Relaxed structures: P63/mmc Zr2InN(0001) on P42/mnm GeO2(100)

8 cells of Zr2InN(0001) on 6 of GeO2(100), with [1-100] along [001]; the film is strained by +1.1% and +0.4% in the plane and −0.7% along its normal. The learned potential PET-MAD placed the film on the substrate, for up to three pairs of terminations. DFT then relaxed up to 6 Å on each side of the interface, with the rest of the substrate held and the rest of the film rigid, and the same atoms of each slab alone.

The interface (48 Ge, 16 In, 16 N, 96 O and 32 Zr atoms), relaxed in r2SCAN+rVV10:
208
Lattice="5.7505 0 0 0 13.1987 0 0 0 46.08" pbc="T T F"
O 2.874 1.603 7.022
O 5.75 1.603 7.022
O 2.874 6.002 7.022
O 5.75 6.002 7.022
O 2.874 10.402 7.022
O 5.75 10.402 7.022
Ge 1.437 2.125 7.995
Ge 4.312 2.125 7.995
Ge 1.437 6.524 7.995
Ge 4.312 6.524 7.995
Ge 1.437 10.924 7.995
Ge 4.312 10.924 7.995
O 0 3.203 8.765
O 2.875 3.203 8.765
O 0 7.603 8.765
O 2.875 7.603 8.765
O 0 12.002 8.765
O 2.875 12.002 8.765
O 1.438 0.923 9.379
O 4.313 0.923 9.379
O 1.438 5.323 9.379
O 4.313 5.323 9.379
O 1.438 9.722 9.379
O 4.313 9.722 9.379
Ge 0 0.002 10.193
Ge 2.875 0.002 10.193
Ge 0 4.402 10.193
Ge 2.875 4.402 10.193
Ge 0 8.802 10.193
Ge 2.875 8.802 10.193
O 1.438 3.545 11.038
O 4.313 3.545 11.038
O 1.438 7.944 11.038
O 4.313 7.944 11.038
O 1.438 12.344 11.038
O 4.313 12.344 11.038
O 0 1.345 11.545
O 2.875 1.345 11.545
O 0 5.744 11.545
O 2.875 5.744 11.545
O 0 10.144 11.545
O 2.875 10.144 11.545
Ge 1.438 2.2 12.396
Ge 4.313 2.2 12.396
Ge 1.438 6.599 12.396
Ge 4.313 6.599 12.396
Ge 1.438 10.999 12.396
Ge 4.313 10.999 12.396
O 0 3.055 13.252
O 2.875 3.055 13.252
O 0 7.455 13.252
O 2.875 7.455 13.252
O 0 11.855 13.252
O 2.875 11.855 13.252
O 1.438 0.856 13.74
O 4.313 0.856 13.74
O 1.438 5.255 13.74
O 4.313 5.255 13.74
O 1.438 9.655 13.74
O 4.313 9.655 13.74
Ge 0 0 14.596
Ge 2.875 0 14.596
Ge 0 4.4 14.596
Ge 2.875 4.4 14.596
Ge 0 8.799 14.596
Ge 2.875 8.799 14.596
O 1.438 3.544 15.452
O 4.313 3.544 15.452
O 1.438 7.943 15.452
O 4.313 7.943 15.452
O 1.438 12.343 15.452
O 4.313 12.343 15.452
O 0 1.344 15.94
O 2.875 1.344 15.94
O 0 5.744 15.94
O 2.875 5.744 15.94
O 0 10.143 15.94
O 2.875 10.143 15.94
Ge 1.438 2.2 16.796
Ge 4.313 2.2 16.796
Ge 1.438 6.599 16.796
Ge 4.313 6.599 16.796
Ge 1.438 10.999 16.796
Ge 4.313 10.999 16.796
O 0 3.055 17.651
O 2.875 3.055 17.651
O 0 7.455 17.651
O 2.875 7.455 17.651
O 0 11.855 17.651
O 2.875 11.855 17.651
O 1.438 0.856 18.14
O 4.313 0.856 18.14
O 1.438 5.255 18.14
O 4.313 5.255 18.14
O 1.438 9.655 18.14
O 4.313 9.655 18.14
Ge 0 0 18.995
Ge 2.875 0 18.995
Ge 0 4.4 18.995
Ge 2.875 4.4 18.995
Ge 0 8.799 18.995
Ge 2.875 8.799 18.995
O 1.434 7.931 19.833
O 4.312 7.93 19.829
O 1.437 12.344 19.842
O 4.31 12.346 19.841
O 1.437 3.536 19.852
O 4.309 3.533 19.852
O 2.877 10.147 20.334
O 5.747 10.14 20.34
O 0.003 1.328 20.381
O 2.881 1.328 20.388
O 2.878 5.707 20.357
O 5.749 5.711 20.355
Ge 1.44 2.213 21.215
Ge 4.316 2.21 21.219
Ge 1.434 6.601 21.175
Ge 4.315 6.606 21.177
Ge 1.437 11.008 21.183
Ge 4.31 11.012 21.182
O 0.003 7.481 22.002
O 2.87 7.478 21.974
O 2.873 11.913 22.016
O 5.749 11.903 22.022
O 0 3.097 22.058
O 2.88 3.088 22.087
O 1.433 5.349 22.644
O 4.311 5.346 22.628
O 1.439 9.749 22.574
O 4.294 9.757 22.58
O 4.319 0.944 22.689
O 1.427 0.95 22.663
Ge 2.867 8.783 23.392
Ge 5.739 8.836 23.398
Ge 0.006 13.172 23.45
Ge 2.862 13.191 23.446
Ge 5.741 4.426 23.459
Ge 2.874 4.455 23.464
O 1.293 1.255 25.714
O 4.17 2.781 25.715
O 4.183 6.186 25.726
O 1.308 11.033 25.724
O 1.291 7.758 25.809
O 4.157 9.471 25.807
Zr 3.152 1.259 26.725
Zr 0.273 2.779 26.72
Zr 3.284 4.498 26.686
Zr 3.178 7.766 26.729
Zr 0.303 9.455 26.736
Zr 0.408 12.723 26.665
Zr 0.293 6.205 26.787
Zr 3.164 11.027 26.789
N 5.148 1.211 27.988
N 2.27 2.822 27.99
N 5.069 4.486 27.996
N 2.268 6.135 27.997
N 5.127 7.778 28.009
N 2.254 9.45 28.009
N 5.143 11.097 27.991
N 2.189 12.745 27.989
Zr 1.289 1.186 29.268
Zr 4.166 2.843 29.273
Zr 1.291 4.487 29.255
Zr 4.159 6.127 29.292
Zr 1.297 7.785 29.314
Zr 4.171 9.446 29.312
Zr 1.281 11.105 29.289
Zr 4.166 12.742 29.252
In 3.199 1.191 31.728
In 0.324 2.841 31.728
In 3.199 4.49 31.728
In 0.324 6.14 31.728
In 3.199 7.79 31.728
In 0.324 9.44 31.728
In 3.199 11.09 31.728
In 0.324 12.739 31.728
Zr 1.285 1.19 34.183
Zr 4.16 2.84 34.183
Zr 1.285 4.49 34.183
Zr 4.16 6.14 34.183
Zr 1.285 7.79 34.183
Zr 4.16 9.44 34.183
Zr 1.285 11.089 34.183
Zr 4.16 12.739 34.183
N 5.12 1.19 35.441
N 2.245 2.84 35.441
N 5.12 4.49 35.441
N 2.245 6.14 35.441
N 5.12 7.79 35.441
N 2.245 9.439 35.441
N 5.12 11.089 35.441
N 2.245 12.739 35.441
Zr 3.201 1.19 36.652
Zr 0.326 2.839 36.652
Zr 3.201 4.489 36.652
Zr 0.326 6.139 36.652
Zr 3.201 7.789 36.652
Zr 0.326 9.439 36.652
Zr 3.201 11.089 36.652
Zr 0.326 12.738 36.652
In 1.297 1.174 39.135
In 4.172 2.824 39.135
In 1.297 4.474 39.135
In 4.172 6.123 39.135
In 1.297 7.773 39.135
In 4.172 9.423 39.135
In 1.297 11.073 39.135
In 4.172 12.723 39.135

The strained slab of P63/mmc Zr2InN(0001) alone (16 In, 16 N and 32 Zr atoms), relaxed in r2SCAN+rVV10:
64
Lattice="5.7505 0 0 0 13.1987 0 0 0 25.6" pbc="T T F"
Zr 3.11 1.188 6.654
Zr 0.234 2.838 6.654
Zr 3.11 4.488 6.654
Zr 0.234 6.138 6.654
Zr 3.11 7.788 6.654
Zr 0.234 9.438 6.654
Zr 3.11 11.088 6.654
Zr 0.234 12.737 6.654
N 5.023 1.189 7.884
N 2.148 2.839 7.884
N 5.023 4.489 7.884
N 2.148 6.138 7.884
N 5.023 7.788 7.884
N 2.148 9.438 7.884
N 5.023 11.088 7.884
N 2.148 12.738 7.884
Zr 1.187 1.189 9.095
Zr 4.062 2.839 9.095
Zr 1.187 4.489 9.095
Zr 4.062 6.139 9.095
Zr 1.187 7.788 9.095
Zr 4.062 9.438 9.095
Zr 1.187 11.088 9.095
Zr 4.062 12.738 9.095
In 3.102 1.19 11.559
In 0.227 2.84 11.559
In 3.102 4.49 11.559
In 0.227 6.139 11.559
In 3.102 7.789 11.559
In 0.227 9.439 11.559
In 3.102 11.089 11.559
In 0.227 12.739 11.559
Zr 1.188 1.19 14.014
Zr 4.064 2.839 14.014
Zr 1.188 4.489 14.014
Zr 4.064 6.139 14.014
Zr 1.188 7.789 14.014
Zr 4.064 9.439 14.014
Zr 1.188 11.089 14.014
Zr 4.064 12.738 14.014
N 5.023 1.189 15.272
N 2.148 2.839 15.272
N 5.023 4.489 15.272
N 2.148 6.139 15.272
N 5.023 7.789 15.272
N 2.148 9.439 15.272
N 5.023 11.088 15.272
N 2.148 12.738 15.272
Zr 3.104 1.189 16.483
Zr 0.229 2.839 16.483
Zr 3.104 4.489 16.483
Zr 0.229 6.138 16.483
Zr 3.104 7.788 16.483
Zr 0.229 9.438 16.483
Zr 3.104 11.088 16.483
Zr 0.229 12.738 16.483
In 1.2 1.173 18.966
In 4.075 2.823 18.966
In 1.2 4.473 18.966
In 4.075 6.123 18.966
In 1.2 7.773 18.966
In 4.075 9.422 18.966
In 1.2 11.072 18.966
In 4.075 12.722 18.966
